Relaxed structures: Pm-3m Na3OCl(110) on Pnma GeSe(100)

3 cells of Na3OCl(110) on 5 of GeSe(100), with [001] along [001]; the film is strained by +3.1% and +0.6% in the plane and −0.9% along its normal. The learned potential PET-MAD placed the film on the substrate, for up to three pairs of terminations. DFT then relaxed up to 6 Å on each side of the interface, with the rest of the substrate held and the rest of the film rigid, and the same atoms of each slab alone.

The interface (18 Cl, 50 Ge, 54 Na, 18 O and 50 Se atoms), relaxed in r2SCAN+rVV10:
190
Lattice="0 4.5711 0 -18.9272 0 0 0 0 60.48" pbc="T T F"
Ge -16.094 2.819 7.873
Ge -12.308 2.819 7.873
Ge -8.523 2.819 7.873
Ge -4.737 2.819 7.873
Ge -0.952 2.819 7.873
Se -17.984 4.536 8.085
Se -14.198 4.536 8.085
Se -10.413 4.536 8.085
Se -6.628 4.536 8.085
Se -2.842 4.536 8.085
Se -16.09 2.262 10.346
Se -12.305 2.262 10.346
Se -8.519 2.262 10.346
Se -4.734 2.262 10.346
Se -0.948 2.262 10.346
Ge -17.983 0.552 10.562
Ge -14.198 0.552 10.562
Ge -10.412 0.552 10.562
Ge -6.627 0.552 10.562
Ge -2.841 0.552 10.562
Ge -16.088 4.04 13.389
Ge -12.303 4.04 13.389
Ge -8.517 4.04 13.389
Ge -4.732 4.04 13.389
Ge -0.946 4.04 13.389
Se -17.981 2.337 13.657
Se -14.195 2.337 13.657
Se -10.41 2.337 13.657
Se -6.625 2.337 13.657
Se -2.839 2.337 13.657
Se -16.088 0.052 15.885
Se -12.303 0.052 15.885
Se -8.517 0.052 15.885
Se -4.732 0.052 15.885
Se -0.946 0.052 15.885
Ge -17.981 1.754 16.153
Ge -14.195 1.754 16.153
Ge -10.41 1.754 16.153
Ge -6.625 1.754 16.153
Ge -2.839 1.754 16.153
Ge -16.088 2.817 18.841
Ge -12.303 2.817 18.841
Ge -8.517 2.817 18.841
Ge -4.732 2.817 18.841
Ge -0.946 2.817 18.841
Se -17.981 4.519 19.109
Se -14.195 4.519 19.109
Se -10.41 4.519 19.109
Se -6.625 4.519 19.109
Se -2.839 4.519 19.109
Se -16.088 2.234 21.338
Se -12.303 2.234 21.338
Se -8.517 2.234 21.338
Se -4.732 2.234 21.338
Se -0.946 2.234 21.338
Ge -17.981 0.531 21.605
Ge -14.195 0.531 21.605
Ge -10.41 0.531 21.605
Ge -6.625 0.531 21.605
Ge -2.839 0.531 21.605
Ge -16.088 4.04 24.293
Ge -12.303 4.04 24.293
Ge -8.517 4.04 24.293
Ge -4.732 4.04 24.293
Ge -0.946 4.04 24.293
Se -17.981 2.337 24.561
Se -14.195 2.337 24.561
Se -10.41 2.337 24.561
Se -6.625 2.337 24.561
Se -2.839 2.337 24.561
Se -16.088 0.052 26.79
Se -12.303 0.052 26.79
Se -8.517 0.052 26.79
Se -4.732 0.052 26.79
Se -0.946 0.052 26.79
Ge -17.981 1.754 27.058
Ge -14.195 1.754 27.058
Ge -10.41 1.754 27.058
Ge -6.625 1.754 27.058
Ge -2.839 1.754 27.058
Ge -16.094 2.794 29.837
Ge -8.504 2.804 29.803
Ge -4.73 2.777 29.847
Ge -12.287 2.761 29.854
Ge -0.928 2.798 29.854
Se -14.18 4.49 30.037
Se -17.971 4.503 30.112
Se -10.411 4.486 30.07
Se -6.607 4.498 30.069
Se -2.838 4.503 30.05
Se -16.078 2.179 32.345
Se -8.505 2.166 32.296
Se -12.293 2.202 32.37
Se -4.727 2.215 32.369
Se -0.941 2.207 32.35
Ge -14.166 0.49 32.491
Ge -2.849 0.514 32.501
Ge -17.98 0.456 32.621
Ge -10.418 0.465 32.558
Ge -6.594 0.468 32.561
Na -14.969 3.349 34.972
Na -2.313 3.305 34.978
Na -8.645 3.403 34.993
Na -10.84 1.107 35.938
Na -4.506 1.067 35.889
Na -17.113 1.095 35.972
O -4.219 3.354 36.04
Cl -1.141 1.044 36.095
Cl -13.789 1.093 36.099
Cl -7.45 1.102 36.079
O -16.852 3.384 36.061
O -10.545 3.393 36.054
Na -18.707 3.368 37.326
Na -12.399 3.386 37.327
Na -6.068 3.363 37.326
Na -15.59 3.39 37.876
Na -9.289 3.383 37.877
Na -2.973 3.373 37.867
Na -13.689 1.093 39.147
Na -7.373 1.087 39.135
Na -1.074 1.082 39.138
O -13.738 3.379 39.133
O -7.429 3.373 39.126
O -1.122 3.366 39.131
Cl -16.872 1.094 39.233
Cl -10.57 1.094 39.233
Cl -4.261 1.083 39.237
Na -18.449 3.372 40.724
Na -15.295 3.372 40.724
Na -12.14 3.372 40.724
Na -8.986 3.372 40.724
Na -5.831 3.372 40.724
Na -2.677 3.372 40.724
Na -16.875 1.087 42.278
Cl -13.719 1.087 42.278
Na -10.566 1.087 42.278
Cl -7.41 1.087 42.278
Na -4.256 1.087 42.278
Cl -1.101 1.087 42.278
O -16.872 3.372 42.277
O -10.563 3.372 42.277
O -4.254 3.372 42.277
Na -18.449 3.372 43.831
Na -15.295 3.372 43.83
Na -12.14 3.372 43.831
Na -8.986 3.372 43.83
Na -5.831 3.372 43.831
Na -2.676 3.372 43.83
Cl -16.874 1.087 45.384
Na -13.72 1.087 45.384
Cl -10.564 1.087 45.384
Na -7.411 1.087 45.384
Cl -4.255 1.087 45.384
Na -1.102 1.087 45.384
O -13.718 3.372 45.384
O -7.409 3.372 45.384
O -1.1 3.372 45.384
Na -18.449 3.372 46.937
Na -15.295 3.372 46.937
Na -12.14 3.372 46.937
Na -8.986 3.372 46.937
Na -5.831 3.372 46.937
Na -2.677 3.372 46.937
Cl -13.731 1.094 48.424
Cl -7.422 1.094 48.424
Cl -1.113 1.094 48.424
Na -16.855 1.092 48.513
Na -10.546 1.092 48.513
Na -4.237 1.092 48.513
O -16.894 3.377 48.522
O -10.585 3.377 48.522
O -4.276 3.377 48.522
Na -18.764 3.372 49.743
Na -12.455 3.372 49.743
Na -6.146 3.372 49.743
Na -15.522 3.382 50.302
Na -9.213 3.382 50.302
Na -2.904 3.382 50.302
Cl -16.889 1.101 51.583
Cl -10.58 1.101 51.583
Cl -4.271 1.101 51.583
O -13.67 3.383 51.576
O -7.361 3.383 51.576
O -1.052 3.383 51.576
Na -13.973 1.099 51.679
Na -7.664 1.099 51.679
Na -1.355 1.099 51.679
Na -18.086 3.387 52.589
Na -11.777 3.387 52.589
Na -5.468 3.387 52.589

The strained slab of Pm-3m Na3OCl(110) alone (18 Cl, 54 Na and 18 O atoms), relaxed in r2SCAN+rVV10:
90
Lattice="0 4.5711 0 -18.9272 0 0 0 0 30.72" pbc="T T F"
Na -14.914 3.382 6.614
Na -8.615 3.378 6.599
Na -2.3 3.369 6.611
Na -17.096 1.09 7.515
Na -10.789 1.086 7.525
Na -4.481 1.088 7.52
Cl -13.715 1.094 7.609
Cl -7.41 1.09 7.603
Cl -1.102 1.086 7.61
O -16.807 3.371 7.62
O -10.5 3.372 7.624
O -4.192 3.37 7.622
Na -18.663 3.373 8.879
Na -12.354 3.37 8.881
Na -6.054 3.366 8.87
Na -15.595 3.362 9.456
Na -9.287 3.368 9.457
Na -2.982 3.366 9.457
Na -13.669 1.081 10.674
Na -7.35 1.08 10.671
Na -1.057 1.083 10.669
O -13.719 3.37 10.668
O -7.407 3.367 10.667
O -1.102 3.367 10.667
Cl -16.866 1.081 10.773
Cl -10.56 1.084 10.77
Cl -4.248 1.082 10.776
Na -18.425 3.363 12.255
Na -15.27 3.363 12.255
Na -12.116 3.363 12.255
Na -8.961 3.363 12.255
Na -5.807 3.363 12.255
Na -2.652 3.363 12.255
Na -16.85 1.079 13.809
Cl -13.695 1.079 13.809
Na -10.541 1.079 13.809
Cl -7.386 1.079 13.809
Na -4.232 1.079 13.809
Cl -1.077 1.079 13.809
O -16.848 3.364 13.808
O -10.539 3.364 13.808
O -4.23 3.364 13.808
Na -18.425 3.363 15.362
Na -15.27 3.363 15.361
Na -12.116 3.363 15.362
Na -8.961 3.363 15.361
Na -5.807 3.363 15.362
Na -2.652 3.363 15.361
Cl -16.849 1.079 16.915
Na -13.696 1.079 16.915
Cl -10.54 1.079 16.915
Na -7.386 1.079 16.915
Cl -4.231 1.079 16.915
Na -1.077 1.079 16.915
O -13.693 3.364 16.915
O -7.384 3.364 16.915
O -1.075 3.364 16.915
Na -18.425 3.363 18.468
Na -15.27 3.363 18.468
Na -12.116 3.363 18.468
Na -8.961 3.363 18.468
Na -5.807 3.363 18.468
Na -2.652 3.363 18.468
Na -16.831 1.084 20.044
Cl -13.707 1.086 19.955
Na -10.522 1.084 20.044
Cl -7.398 1.086 19.955
Na -4.213 1.084 20.044
Cl -1.089 1.086 19.955
O -16.87 3.369 20.053
O -10.561 3.369 20.053
O -4.252 3.369 20.053
Na -18.74 3.364 21.274
Na -12.431 3.364 21.274
Na -6.122 3.364 21.274
Na -15.497 3.374 21.833
Na -9.188 3.374 21.833
Na -2.879 3.374 21.833
Cl -16.864 1.093 23.114
Cl -10.555 1.093 23.114
Cl -4.246 1.093 23.114
O -13.645 3.374 23.107
O -7.336 3.374 23.107
O -1.027 3.374 23.107
Na -13.948 1.091 23.21
Na -7.639 1.091 23.21
Na -1.33 1.091 23.21
Na -18.061 3.379 24.121
Na -11.752 3.379 24.121
Na -5.443 3.379 24.121
